Relaxed point defects in CaSnAlN3 (R3m)

Each is one defect in a periodic cell, named by the atoms that it adds and removes. Nearby atoms may have rearranged, and its site needn't be the most stable one. Unless it was free, the lattice is the bulk crystal's, which may come from another functional.

N in place of one Al atom (Al8Ca9N28Sn9, charge +1, atomic moments summing to 0.7 μB), loosely relaxed in r2SCAN:
54
Lattice="-1.6186 -4.6726 8.1375 -3.2373 -3.7381 -8.1375 4.8559 -8.4107 0" pbc="T T T"
Ca 1.633 -10.381 -6.491
Ca -0.014 -7.529 -6.379
Ca -1.582 -4.727 -6.376
N 0.001 -11.206 -4.928
N -1.633 -8.444 -4.908
N -0.023 -5.664 -4.888
N -3.244 -5.61 -4.91
Sn 1.626 -12.149 -3.671
Sn -0.002 -9.373 -3.625
Sn -1.617 -6.564 -3.603
N 0.034 -13.059 -2.581
N -1.615 -4.674 -2.565
N -1.614 -10.303 -2.548
N 1.638 -10.269 -2.544
N -3.238 -7.487 -2.536
N 0.033 -7.503 -2.537
N 2.947 -6.618 -0.981
Al 0.163 -13.033 -0.776
Al 1.445 -4.592 -0.762
Al -1.608 -10.317 -0.71
Al 1.61 -10.26 -0.691
Al -3.235 -7.583 -0.685
Al 0.01 -7.583 -0.687
Al -1.618 -4.672 -0.722
Al 0.019 -1.82 -0.674
N -0.012 -11.29 0.004
N -1.61 -8.453 -0.001
N -3.218 -5.615 -0.002
N -0.009 -5.619 -0.005
N 1.636 -2.87 0.009
N -1.619 -2.819 0.012
N 1.388 -8.58 0.167
N -4.634 -8.546 0.158
Ca 3.246 -9.282 1.602
Ca -1.615 -6.56 1.723
Ca 1.596 -6.634 1.689
Ca 1.624 -12.136 1.765
Ca -0.038 -9.391 1.786
Ca -0.014 -3.743 1.773
N -3.239 -7.482 3.22
N -0.027 -7.48 3.245
N 0.033 -13.086 3.297
N -1.685 -4.649 3.341
N 1.609 -10.339 3.355
Sn 1.614 -14.127 4.448
Sn -0.093 -11.186 4.459
Sn 3.333 -11.158 4.472
Sn -1.623 -8.4 4.514
Sn 1.623 -8.413 4.505
Sn 0.002 -5.621 4.533
N -0.02 -9.345 5.569
N -1.634 -6.522 5.611
N 1.725 -11.767 6.106
N 1.663 -10.262 7.96

N in place of one Al atom (Al8Ca9N28Sn9, charge -1, atomic moments summing to 0.7 μB), loosely relaxed in r2SCAN:
54
Lattice="-1.6186 -4.6726 8.1375 -3.2373 -3.7381 -8.1375 4.8559 -8.4107 0" pbc="T T T"
Ca 1.541 -10.312 -6.58
Ca -0.015 -7.44 -6.364
Ca -1.596 -4.683 -6.369
N -0.01 -11.211 -4.92
N -1.641 -8.404 -4.886
N -3.254 -5.589 -4.921
N -0.026 -5.593 -4.845
Sn 1.6 -12.14 -3.647
Sn -0.002 -9.353 -3.644
Sn -1.625 -6.552 -3.597
N -0.009 -13.092 -2.551
N -1.615 -10.28 -2.552
N 1.618 -10.276 -2.553
N -1.628 -4.668 -2.558
N -3.259 -7.474 -2.55
N 0.034 -7.486 -2.533
N 3.32 -7.67 -1.256
Al -0.068 -13.056 -0.695
Al -1.617 -10.279 -0.708
Al 1.559 -10.238 -0.698
Al -3.23 -7.528 -0.696
Al 0.006 -7.538 -0.677
Al -1.624 -4.667 -0.718
Al 1.685 -4.653 -0.677
Al 0.051 -1.842 -0.698
N 1.616 -14.014 -0.004
N -0.008 -11.21 -0.006
N 3.234 -11.208 -0.006
N -1.623 -8.407 -0.007
N -0.008 -5.602 -0.001
N -4.598 -8.551 0.129
N -1.619 -13.73 0.166
N 1.35 -8.555 0.166
Ca 3.227 -9.26 1.559
Ca 1.662 -6.565 1.605
Ca 1.601 -12.139 1.718
Ca -1.62 -6.542 1.729
Ca 0.005 -3.731 1.725
Ca -0.042 -9.35 1.776
N -3.259 -7.474 3.218
N -0.017 -7.463 3.25
N -1.652 -4.648 3.25
N 0.011 -13.055 3.277
N 1.602 -10.305 3.275
Sn 1.604 -14.109 4.421
Sn 3.303 -11.156 4.422
Sn -0.069 -11.172 4.46
Sn -1.611 -8.402 4.543
Sn 1.624 -8.403 4.492
Sn 0.003 -5.609 4.501
N 0.029 -9.369 5.605
N -1.623 -6.532 5.588
N 1.712 -12.25 5.668
N -0.001 -7.473 8.131

N in place of one Al atom (Al8Ca9N28Sn9, charge -3, atomic moments summing to 0.7 μB), loosely relaxed in r2SCAN:
54
Lattice="-1.6186 -4.6726 8.1375 -3.2373 -3.7381 -8.1375 4.8559 -8.4107 0" pbc="T T T"
Ca 1.463 -10.294 -6.699
Ca -0.02 -7.53 -6.375
Ca -1.599 -4.716 -6.355
N 1.584 -8.478 -4.986
N -0.028 -11.239 -4.915
N -1.661 -8.459 -4.862
N -3.251 -5.66 -4.932
N -0.022 -5.679 -4.853
N -1.646 -2.812 -4.917
Sn 1.633 -12.149 -3.739
Sn 0.006 -9.395 -3.675
Sn -1.623 -6.59 -3.612
N 0.1 -13.071 -2.636
N -1.615 -10.341 -2.56
N 1.62 -10.309 -2.563
N -1.631 -4.694 -2.569
N -3.235 -7.52 -2.547
N -0.004 -7.547 -2.54
Al 0.307 -12.948 -0.837
Al -1.596 -10.35 -0.721
Al 1.621 -10.206 -0.713
Al -3.231 -7.59 -0.712
Al 0.017 -7.574 -0.688
Al -1.58 -4.691 -0.732
Al 1.591 -4.734 -0.683
Al 0.055 -1.848 -0.688
N -1.298 -13.555 -0.365
N 0.078 -11.206 -0.025
N -1.62 -8.477 -0.011
N -0.079 -5.652 -0.038
N -3.149 -5.609 -0.039
N 1.636 -2.865 -0.002
N -1.595 -2.809 -0.017
N -4.611 -8.561 0.139
N 1.378 -8.563 0.167
N 2.739 -5.721 0.528
Ca 3.235 -9.254 1.574
Ca -1.687 -6.584 1.716
Ca 0.021 -3.771 1.734
Ca 1.634 -12.152 1.783
Ca -0.048 -9.439 1.772
Ca 1.445 -6.709 1.825
N 1.623 -10.261 3.194
N -1.59 -4.732 3.169
N -0.096 -7.553 3.293
Sn 1.61 -14.026 4.508
Sn 3.226 -11.244 4.51
Sn 1.625 -8.483 4.519
Sn -1.625 -8.445 4.539
Sn -0.021 -5.65 4.512
Sn 0.02 -11.285 4.551
N 1.641 -12.183 5.48
N -0.015 -9.403 5.607
N -1.616 -6.569 5.607

N in place of one Sn atom (Al9Ca9N28Sn8, charge +1), loosely relaxed in r2SCAN:
54
Lattice="-1.6186 -4.6726 8.1375 -3.2373 -3.7381 -8.1375 4.8559 -8.4107 0" pbc="T T T"
Ca -0.012 -7.472 -6.379
Ca 1.628 -10.363 -6.287
Ca -1.683 -4.635 -6.302
N -0.158 -11.124 -5.028
N -1.636 -8.423 -4.956
N -3.244 -5.771 -5.005
N 1.612 -8.449 -4.84
N -0.047 -5.582 -4.843
Sn -0.06 -9.404 -3.748
Sn -1.696 -6.565 -3.744
N 1.62 -12.147 -2.584
N -1.602 -10.288 -2.559
N -3.226 -7.475 -2.558
N -0.031 -7.508 -2.619
N 0.433 -12.824 -2.518
N 1.612 -10.777 -2.519
N -2.05 -4.421 -2.539
Al -0.028 -7.508 -0.792
Al 3.276 -7.499 -0.756
Al 1.631 -4.631 -0.794
Al -1.629 -10.272 -0.717
Al -3.235 -7.49 -0.717
Al -1.656 -4.652 -0.68
Al 0.015 -1.863 -0.717
Al 0.037 -13.077 -0.64
Al 1.634 -10.314 -0.639
N -0.029 -5.591 -0.169
N 1.615 -8.443 -0.111
N 0.001 -11.215 0.045
N -1.612 -8.416 -0.025
N -3.237 -5.607 0.01
N -1.617 -2.805 0.011
Ca 1.58 -6.52 1.625
Ca -1.58 -6.526 1.681
Ca 0.006 -3.783 1.68
Ca 1.626 -12.152 1.81
Ca -0.011 -9.334 1.758
Ca 3.315 -9.311 1.853
N -3.103 -7.392 3.129
N -0.001 -7.456 3.18
N -1.606 -4.683 3.206
N 1.646 -10.257 3.3
Sn 1.675 -14.085 4.41
Sn 3.321 -11.237 4.41
Sn -1.642 -8.332 4.391
Sn 1.637 -8.326 4.387
Sn 0.006 -5.612 4.477
Sn 0.003 -11.217 4.56
N 1.662 -12.175 5.542
N 0.01 -9.3 5.516
N -1.613 -6.551 5.58
N 1.643 -10.26 8.024
N 0.01 -7.479 8.114
N -1.613 -4.676 8.121

N in place of one Sn atom (Al9Ca9N28Sn8, charge -1), loosely relaxed in r2SCAN:
54
Lattice="-1.6186 -4.6726 8.1375 -3.2373 -3.7381 -8.1375 4.8559 -8.4107 0" pbc="T T T"
Ca -0.015 -7.483 -6.364
Ca 1.627 -10.354 -6.28
Ca -1.684 -4.635 -6.277
N -0.168 -11.12 -5.054
N -3.247 -5.793 -5.039
N -1.63 -8.417 -4.928
N 1.608 -8.43 -4.867
N -0.028 -5.592 -4.874
Sn -0.009 -9.439 -3.706
Sn -1.699 -6.504 -3.707
N 1.611 -12.142 -2.998
N -0.019 -7.503 -2.61
N -1.95 -4.481 -2.557
N 0.341 -12.878 -2.526
N 1.611 -10.677 -2.525
N -1.605 -10.287 -2.542
N -3.225 -7.478 -2.542
Al -0.016 -7.501 -0.783
Al 1.632 -4.646 -0.783
Al 0.054 -13.063 -0.681
Al -1.622 -10.277 -0.704
Al 1.628 -10.337 -0.68
Al -3.234 -7.481 -0.706
Al 3.263 -7.491 -0.743
Al -1.675 -4.64 -0.722
Al 0.007 -1.87 -0.705
N -0.024 -5.595 -0.151
N 1.612 -8.439 -0.09
N 1.62 -14.018 0.029
N 3.238 -11.217 0.03
N -1.611 -8.414 -0.02
N -0.004 -11.214 0.066
Ca -1.567 -6.509 1.699
Ca 1.57 -6.514 1.664
Ca -0.002 -3.799 1.699
Ca 1.635 -12.158 1.818
Ca -0.002 -9.329 1.774
Ca 3.307 -9.316 1.858
N -3.082 -7.377 3.097
N -0.002 -7.465 3.208
N -1.615 -4.677 3.237
N 1.628 -10.264 3.269
Sn -1.691 -8.359 4.431
Sn 1.695 -8.356 4.432
Sn 1.627 -14.114 4.451
Sn 0.002 -11.214 4.534
Sn 3.323 -11.173 4.452
Sn 0.007 -5.612 4.48
N 0.014 -9.312 5.528
N 1.652 -12.168 5.555
N -1.61 -6.55 5.596
N 1.638 -10.261 8.047
N 0.007 -7.482 8.118
N -1.615 -4.676 8.128

N in place of one Sn atom (Al9Ca9N28Sn8, charge -3), loosely relaxed in r2SCAN:
54
Lattice="-1.6186 -4.6726 8.1375 -3.2373 -3.7381 -8.1375 4.8559 -8.4107 0" pbc="T T T"
Ca -0.04 -7.49 -6.372
Ca -1.685 -4.644 -6.251
Ca 1.614 -10.359 -6.248
N -0.152 -11.139 -5.007
N -3.265 -5.783 -5.031
N -1.654 -8.411 -4.915
Sn 0.01 -9.412 -3.661
Sn -1.656 -6.513 -3.68
N -0.005 -7.51 -2.616
N -1.625 -10.291 -2.545
N 1.602 -10.045 -2.509
N -3.245 -7.474 -2.55
N -1.325 -4.858 -2.535
N 0.063 -13.003 -2.441
N 1.268 -12.368 -2.387
Al -1.833 -4.592 -0.862
Al 1.588 -10.333 -0.75
Al 0.004 -7.464 -0.779
Al 1.603 -4.683 -0.774
Al -1.654 -10.279 -0.712
Al -3.26 -7.489 -0.713
Al 3.234 -7.482 -0.737
Al -0.022 -1.877 -0.726
Al 0.009 -13.072 -0.619
N 1.582 -14.055 0.034
N 3.205 -11.211 -0.026
N -1.635 -8.411 -0.038
N 1.608 -8.391 0.003
N 4.84 -8.426 -0.017
N 0.026 -5.629 -0.027
N 3.225 -5.604 -0.004
N 1.59 -2.81 -0.033
N -0.049 -11.197 0.053
Ca -0.001 -9.321 1.72
Ca -1.585 -6.508 1.672
Ca 1.578 -6.515 1.692
Ca -0.028 -3.805 1.659
Ca 1.619 -12.152 1.782
Ca 3.281 -9.308 1.832
N -3.095 -7.391 3.115
N -0.01 -13.068 3.179
N -1.599 -10.284 3.155
N 1.61 -10.274 3.192
N -0.02 -7.469 3.213
N -1.635 -4.682 3.214
Sn 3.296 -11.21 4.405
Sn 1.656 -8.362 4.404
Sn 1.596 -14.106 4.474
Sn -0.007 -11.22 4.494
Sn -1.681 -8.4 4.452
Sn -0.004 -5.609 4.483
N 1.672 -12.11 5.549
N 0.095 -9.332 5.527
N -1.607 -6.544 5.581

N in place of one Sn atom (Al9Ca9N28Sn8, charge -5), loosely relaxed in r2SCAN:
54
Lattice="-1.6186 -4.6726 8.1375 -3.2373 -3.7381 -8.1375 4.8559 -8.4107 0" pbc="T T T"
Ca -0.048 -7.467 -6.386
Ca -1.673 -4.635 -6.256
Ca 1.638 -10.355 -6.24
N -3.249 -5.77 -5.064
N -0.104 -11.133 -4.973
N -1.642 -8.385 -4.911
Sn 0.067 -9.367 -3.66
Sn -1.616 -6.487 -3.691
N 0.006 -7.475 -2.619
N -0.012 -13.099 -2.452
N -1.593 -10.249 -2.53
N 1.677 -9.774 -2.503
N -3.21 -7.466 -2.539
N -1.177 -4.878 -2.536
N 1.167 -12.408 -1.856
Al -2.122 -4.61 -1.069
Al 1.43 -10.743 -1.048
Al 0.071 -7.448 -0.766
Al 1.585 -4.712 -0.765
Al -0.095 -1.916 -0.75
Al -1.69 -10.275 -0.694
Al -3.278 -7.531 -0.697
Al 3.189 -7.502 -0.744
Al -0.054 -13.14 -0.616
N 3.122 -11.294 -0.107
N 4.808 -8.473 -0.026
N -1.645 -8.422 -0.032
N 0.115 -5.677 0.038
N 3.217 -5.614 0.022
N 1.539 -2.814 -0.043
N 1.535 -14.185 0.114
N -0.178 -11.189 0.113
N 1.618 -8.275 0.08
Ca -1.564 -6.503 1.624
Ca -0.06 -3.814 1.605
Ca 1.626 -12.134 1.743
Ca 0.051 -9.308 1.659
Ca 1.616 -6.501 1.725
Ca 3.238 -9.295 1.773
N 0.006 -13.024 3.124
N -1.565 -10.262 3.122
N -3.064 -7.381 3.118
N 1.642 -10.258 3.188
N 0.014 -7.453 3.225
N -1.617 -4.662 3.2
Sn 3.338 -11.148 4.447
Sn -1.623 -8.385 4.438
Sn 1.642 -14.044 4.457
Sn 0.03 -11.195 4.487
Sn 1.722 -8.353 4.47
Sn 0.024 -5.59 4.474
N 1.71 -12.062 5.54
N 0.118 -9.315 5.536
N -1.582 -6.523 5.568

N in place of one Sn atom (Al9Ca9N28Sn8, charge +2, atomic moments summing to 0.7 μB), loosely relaxed in r2SCAN:
54
Lattice="-1.6186 -4.6726 8.1375 -3.2373 -3.7381 -8.1375 4.8559 -8.4107 0" pbc="T T T"
Ca -0.013 -7.466 -6.379
Ca 1.661 -10.328 -6.344
Ca -1.681 -4.633 -6.314
N -0.14 -11.139 -4.987
N -3.263 -5.755 -5.004
N -1.613 -8.456 -4.949
N 1.598 -8.462 -4.829
N -0.05 -5.582 -4.837
Sn -0.039 -9.365 -3.687
Sn -1.698 -6.544 -3.742
N 1.608 -12.141 -2.592
N -1.591 -10.296 -2.56
N -3.222 -7.472 -2.568
N -0.04 -7.484 -2.613
N 0.429 -12.819 -2.53
N 1.605 -10.779 -2.529
N -2.07 -4.411 -2.54
Al -0.036 -7.509 -0.79
Al 3.285 -7.503 -0.767
Al 1.629 -4.625 -0.79
Al -1.623 -10.277 -0.713
Al -3.23 -7.489 -0.726
Al -1.652 -4.653 -0.683
Al 0.017 -1.867 -0.728
Al 0.034 -13.076 -0.647
Al 1.628 -10.313 -0.648
N 1.616 -8.44 -0.104
N -0.023 -5.593 -0.139
N 1.619 -14.011 0.009
N 0.009 -11.22 0.047
N 3.232 -11.218 0.01
N -1.613 -8.42 -0.023
Ca 1.587 -6.524 1.58
Ca -1.57 -6.528 1.68
Ca 0.012 -3.781 1.675
Ca 1.625 -12.154 1.823
Ca 3.289 -9.359 1.782
Ca -0.017 -9.34 1.759
N -3.114 -7.382 3.128
N 0.043 -7.461 3.187
N -1.599 -4.682 3.211
N 1.65 -10.242 3.31
Sn 1.673 -14.077 4.409
Sn 3.311 -11.237 4.411
Sn 1.61 -8.366 4.448
Sn -1.656 -8.34 4.39
Sn 0.011 -5.613 4.476
Sn 0.002 -11.216 4.566
N 1.661 -12.174 5.537
N -0.015 -9.306 5.525
N -1.612 -6.556 5.568
N 1.642 -10.264 8.031
N 0.01 -7.476 8.114
N -1.609 -4.678 8.119

N in place of one Sn atom (Al9Ca9N28Sn8, charge -2, atomic moments summing to 0.7 μB), loosely relaxed in r2SCAN:
54
Lattice="-1.6186 -4.6726 8.1375 -3.2373 -3.7381 -8.1375 4.8559 -8.4107 0" pbc="T T T"
Ca -0.033 -7.477 -6.357
Ca 1.613 -10.36 -6.255
Ca -1.683 -4.65 -6.265
N -0.155 -11.143 -5.004
N -3.272 -5.768 -5.007
N -1.651 -8.41 -4.916
Sn -0.018 -9.402 -3.677
Sn -1.669 -6.512 -3.671
N -1.639 -10.296 -2.552
N -0.01 -7.515 -2.613
N 0.093 -12.895 -2.487
N 1.559 -10.159 -2.529
N -3.264 -7.472 -2.549
N -1.388 -4.82 -2.546
N 1.194 -12.303 -2.265
Al 0.005 -7.476 -0.783
Al -1.678 -4.653 -0.801
Al 1.628 -4.667 -0.787
Al -1.645 -10.278 -0.718
Al 1.613 -10.293 -0.727
Al -3.256 -7.49 -0.714
Al 3.252 -7.483 -0.745
Al -0.01 -1.872 -0.731
Al 0.012 -13.073 -0.597
N -1.603 -14.008 -0.031
N 1.601 -14.037 0.004
N 3.217 -11.219 -0.038
N -1.625 -8.412 -0.041
N 1.621 -8.398 -0.018
N 4.844 -8.421 -0.008
N 0.03 -5.619 -0.041
N 1.602 -2.811 -0.031
N -0.029 -11.201 0.054
Ca -0.011 -9.331 1.73
Ca -1.594 -6.522 1.688
Ca 1.583 -6.51 1.681
Ca -0.008 -3.788 1.679
Ca 1.622 -12.156 1.77
Ca 3.285 -9.305 1.84
N -3.114 -7.405 3.122
N -0.006 -13.082 3.192
N -1.605 -10.283 3.168
N 1.627 -10.276 3.225
N -0.026 -7.469 3.196
N -1.633 -4.688 3.2
Sn 3.283 -11.263 4.37
Sn 1.604 -8.345 4.367
Sn 1.578 -14.125 4.462
Sn -0.015 -11.226 4.503
Sn -1.695 -8.405 4.453
Sn -0.013 -5.611 4.479
N 1.66 -12.129 5.545
N 0.085 -9.332 5.519
N -1.62 -6.544 5.574

N in place of one Sn atom (Al9Ca9N28Sn8, charge -4, atomic moments summing to 0.8 μB), loosely relaxed in r2SCAN:
54
Lattice="-1.6186 -4.6726 8.1375 -3.2373 -3.7381 -8.1375 4.8559 -8.4107 0" pbc="T T T"
Ca -0.055 -7.48 -6.372
Ca 1.633 -10.354 -6.261
Ca -1.671 -4.641 -6.258
N -0.106 -11.158 -4.977
N -3.231 -5.789 -5.046
N -1.641 -8.41 -4.915
Sn 0.036 -9.399 -3.675
Sn -1.611 -6.5 -3.677
N 1.662 -9.983 -2.554
N -3.216 -7.468 -2.552
N 0.026 -7.526 -2.616
N 0.006 -13.032 -2.461
N -1.605 -10.263 -2.532
N -1.165 -4.9 -2.497
N 1.144 -12.292 -1.976
Al -2.173 -4.47 -1.12
Al 1.478 -10.414 -0.822
Al 0.041 -7.464 -0.77
Al 1.588 -4.735 -0.766
Al -1.696 -10.268 -0.695
Al -3.272 -7.49 -0.716
Al 3.222 -7.516 -0.745
Al -0.068 -1.904 -0.746
Al -0.075 -13.063 -0.618
N 3.132 -11.239 -0.086
N 1.53 -14.079 0.032
N 4.828 -8.451 -0.025
N -1.652 -8.402 -0.034
N 1.608 -8.447 -0.01
N 3.23 -5.631 0.009
N 1.548 -2.822 -0.043
N -0.162 -11.168 0.13
N 0.178 -5.735 0.062
Ca -1.561 -6.483 1.605
Ca -0.045 -3.831 1.604
Ca 0.011 -9.313 1.721
Ca 1.621 -6.542 1.717
Ca 1.625 -12.139 1.762
Ca 3.282 -9.321 1.821
N -1.577 -10.284 3.144
N -3.06 -7.385 3.096
N 0.005 -13.051 3.151
N 1.64 -10.264 3.209
N 0.003 -7.46 3.223
N -1.618 -4.662 3.204
Sn 1.647 -14.074 4.431
Sn 3.335 -11.16 4.442
Sn -1.639 -8.396 4.447
Sn 0.017 -11.206 4.498
Sn 1.687 -8.355 4.457
Sn 0.021 -5.597 4.471
N 1.686 -12.109 5.546
N 0.116 -9.326 5.535
N -1.588 -6.529 5.566

Ca in place of one N atom (Al9Ca10N26Sn9, charge +1, atomic moments summing to 1.3 μB), loosely relaxed in r2SCAN:
54
Lattice="-1.6186 -4.6726 8.1375 -3.2373 -3.7381 -8.1375 4.8559 -8.4107 0" pbc="T T T"
N -0.007 -9.353 -8.097
N -3.184 -3.815 -8.058
Ca -0.052 -7.497 -6.477
Ca 1.652 -10.296 -6.353
Ca -1.613 -4.664 -6.401
N 1.523 -8.434 -5.028
N -0.071 -5.594 -4.97
N -0.008 -11.215 -4.919
N -1.626 -8.403 -4.907
N -3.18 -5.6 -4.95
N -1.628 -2.808 -4.891
Sn -0.006 -9.353 -3.651
Sn 1.66 -12.083 -3.627
Sn -1.603 -6.539 -3.622
N -1.607 -10.276 -2.569
N 0.004 -7.492 -2.563
N -1.613 -4.675 -2.561
N 0.047 -13.014 -2.535
N 1.6 -10.248 -2.539
N -3.171 -7.514 -2.547
Al 0.126 -13.007 -0.678
Al -1.612 -10.276 -0.743
Al 1.604 -10.317 -0.706
Al -3.211 -7.483 -0.721
Al -0.007 -7.477 -0.731
Al -1.619 -4.686 -0.727
Al 1.481 -4.587 -0.712
Al 0.017 -1.896 -0.717
Al 3.25 -7.838 -0.501
N 0.003 -11.207 0.018
N -1.61 -8.416 -0.017
N -3.215 -5.613 -0.002
N -0.017 -5.611 -0.014
N -1.618 -2.815 -0.014
N 1.577 -8.481 0.083
Ca -0.03 -9.327 1.72
Ca 1.615 -6.526 1.739
Ca 0.027 -3.76 1.713
Ca 1.63 -12.183 1.78
Ca 3.236 -9.393 1.835
Ca -1.649 -6.556 1.782
N -1.56 -4.701 3.15
N 1.581 -10.253 3.23
N -0.013 -7.466 3.218
Sn -0.209 -11.274 4.188
Sn 3.478 -11.288 4.277
Sn 1.614 -8.326 4.424
Sn -1.667 -8.338 4.494
Sn 0.02 -5.623 4.49
Sn 1.613 -13.74 4.792
N -0.052 -9.273 5.575
N -1.604 -6.501 5.59
Ca 1.594 -10.689 5.969
N -0.009 -7.467 8.124

Ca in place of one N atom (Al9Ca10N26Sn9, charge +3), loosely relaxed in r2SCAN:
54
Lattice="-1.6186 -4.6726 8.1375 -3.2373 -3.7381 -8.1375 4.8559 -8.4107 0" pbc="T T T"
N -3.203 -3.806 -8.09
Ca -0.049 -7.513 -6.489
Ca -1.614 -4.627 -6.432
Ca 1.639 -10.279 -6.348
N -3.166 -5.566 -4.981
N -0.009 -11.225 -4.916
N -1.624 -8.392 -4.885
N 1.584 -8.396 -4.918
Sn 1.67 -12.078 -3.64
Sn -0.004 -9.347 -3.624
Sn -1.606 -6.53 -3.632
N 0.068 -13.106 -2.565
N -1.609 -10.277 -2.559
N -3.242 -7.47 -2.559
N 0.048 -7.459 -2.57
N -1.61 -4.679 -2.573
N 1.584 -10.275 -2.536
Al 0.164 -13.023 -0.687
Al -1.617 -10.287 -0.735
Al 1.607 -10.334 -0.71
Al -3.217 -7.472 -0.72
Al -0.007 -7.469 -0.729
Al -1.617 -4.685 -0.731
Al 1.444 -4.593 -0.713
Al 0.014 -1.907 -0.712
Al 3.242 -7.838 -0.518
N 0.007 -11.231 0.014
N -1.609 -8.411 -0.033
N 3.234 -5.674 0.007
N -3.208 -5.615 0.011
N -0.023 -5.612 -0.001
N -1.62 -2.82 -0.003
N 1.611 -2.811 -0.01
N 1.586 -8.487 0.054
Ca -0.024 -9.327 1.692
Ca 1.609 -6.524 1.747
Ca 0.029 -3.754 1.709
Ca 1.633 -12.191 1.764
Ca 3.222 -9.396 1.813
Ca -1.632 -6.527 1.78
N -1.702 -10.242 3.125
N -0.01 -7.48 3.218
N -1.6 -4.653 3.243
N -3.243 -7.411 3.268
N 1.61 -10.358 3.389
Sn -0.267 -11.208 4.183
Sn 3.513 -11.218 4.247
Sn 1.611 -8.303 4.422
Sn -1.671 -8.332 4.484
Sn 0.014 -5.611 4.517
Sn 1.618 -13.861 4.725
N -0.067 -9.336 5.555
N -1.585 -6.527 5.599
Ca 1.594 -10.65 5.969

Ca in place of one N atom (Al9Ca10N26Sn9, charge +5), loosely relaxed in r2SCAN:
54
Lattice="-1.6186 -4.6726 8.1375 -3.2373 -3.7381 -8.1375 4.8559 -8.4107 0" pbc="T T T"
Ca -0.052 -7.494 -6.498
Ca -1.624 -4.633 -6.479
Ca 1.683 -10.234 -6.315
N -3.156 -5.56 -4.984
N -0.004 -11.236 -4.928
N -1.625 -8.365 -4.858
Sn 1.641 -12.127 -3.637
Sn -0.004 -9.344 -3.599
Sn -1.595 -6.538 -3.625
N 0.005 -13.155 -2.557
N -1.597 -10.29 -2.559
N 1.641 -10.243 -2.567
N -3.268 -7.467 -2.568
N 0.086 -7.452 -2.579
N -1.607 -4.675 -2.585
Al 0.155 -13.004 -0.703
Al -1.617 -10.267 -0.738
Al 1.647 -10.286 -0.728
Al -3.22 -7.428 -0.731
Al -0.005 -7.429 -0.739
Al -1.615 -4.663 -0.737
Al 1.463 -4.595 -0.72
Al -0.036 -1.864 -0.725
N -1.614 -8.384 -0.051
N 0.019 -11.204 -0.01
N 3.233 -11.207 -0.002
N 1.597 -8.423 0.015
Al 3.217 -7.598 -0.05
N 3.223 -5.671 0.032
N -3.213 -5.588 0.005
N -0.022 -5.589 0.001
Ca 1.632 -12.157 1.703
Ca -0.02 -9.305 1.662
Ca -1.604 -6.54 1.71
Ca 0.027 -3.742 1.677
Ca 3.195 -9.453 1.86
Ca 1.524 -6.468 1.882
N -1.702 -10.23 3.104
N -3.232 -7.481 3.214
N 0.022 -13.072 3.265
N -0.029 -7.504 3.266
N -1.644 -4.673 3.272
N 1.618 -10.389 3.398
Sn -0.272 -11.174 4.152
Sn 3.53 -11.213 4.218
Sn 1.631 -14.149 4.397
Sn -1.628 -8.388 4.495
Sn 1.613 -8.354 4.48
Sn 0.016 -5.625 4.556
N 0.002 -9.417 5.571
N -1.637 -6.5 5.579
Ca 1.61 -10.918 5.994
N 3.23 -13.075 8.129
N -0.023 -7.464 8.103

Ca in place of one N atom (Al9Ca10N26Sn9, charge -1), loosely relaxed in r2SCAN:
54
Lattice="-1.6186 -4.6726 8.1375 -3.2373 -3.7381 -8.1375 4.8559 -8.4107 0" pbc="T T T"
N -1.621 -6.526 -8.044
Ca 1.531 -10.303 -6.556
Ca -0.025 -7.435 -6.399
Ca -1.638 -4.665 -6.329
N 1.505 -8.508 -5.116
N -0.031 -11.202 -4.962
N -1.63 -8.392 -4.923
N -3.29 -5.603 -4.858
N -0.044 -5.586 -4.859
N -1.652 -2.769 -4.859
Sn -0.021 -9.352 -3.66
Sn 1.588 -12.132 -3.641
Sn -1.65 -6.551 -3.584
N -0.005 -12.967 -2.552
N -1.607 -10.288 -2.569
N 1.513 -10.335 -2.553
N -3.14 -7.66 -2.457
N -0.059 -7.513 -2.507
N -1.633 -4.668 -2.538
Ca 2.686 -7.161 -1.337
Al -0.058 -13.018 -0.724
Al -1.63 -10.275 -0.727
Al 1.529 -10.266 -0.725
Al -0.096 -7.534 -0.675
Al -1.62 -4.675 -0.705
Al 1.619 -4.566 -0.676
Al -3.072 -7.438 -0.64
Al 0.048 -2.037 -0.639
N -4.71 -8.499 -0.145
N -0.036 -11.197 0.009
N -3.232 -5.604 -0.02
N -0.017 -5.601 0.006
N -1.622 -2.815 -0.018
N -1.649 -13.78 0.069
N 1.394 -8.508 0.068
N -1.638 -8.422 0.092
Ca 3.209 -9.263 1.584
Ca 1.609 -12.146 1.724
Ca -0.052 -9.347 1.738
Ca 1.625 -6.548 1.668
Ca -1.646 -6.536 1.807
Ca -0.023 -3.723 1.808
N 1.638 -10.141 3.023
N -0.027 -7.484 3.217
N -1.598 -4.692 3.154
Sn -0.015 -11.209 4.347
Sn 1.422 -13.932 4.447
Sn 0.11 -5.673 4.354
Sn 3.062 -11.092 4.451
Sn 1.613 -8.392 4.478
Sn -1.631 -8.382 4.555
N 0.001 -9.281 5.63
N -1.407 -6.539 5.683
Al -1.614 -4.68 6.087
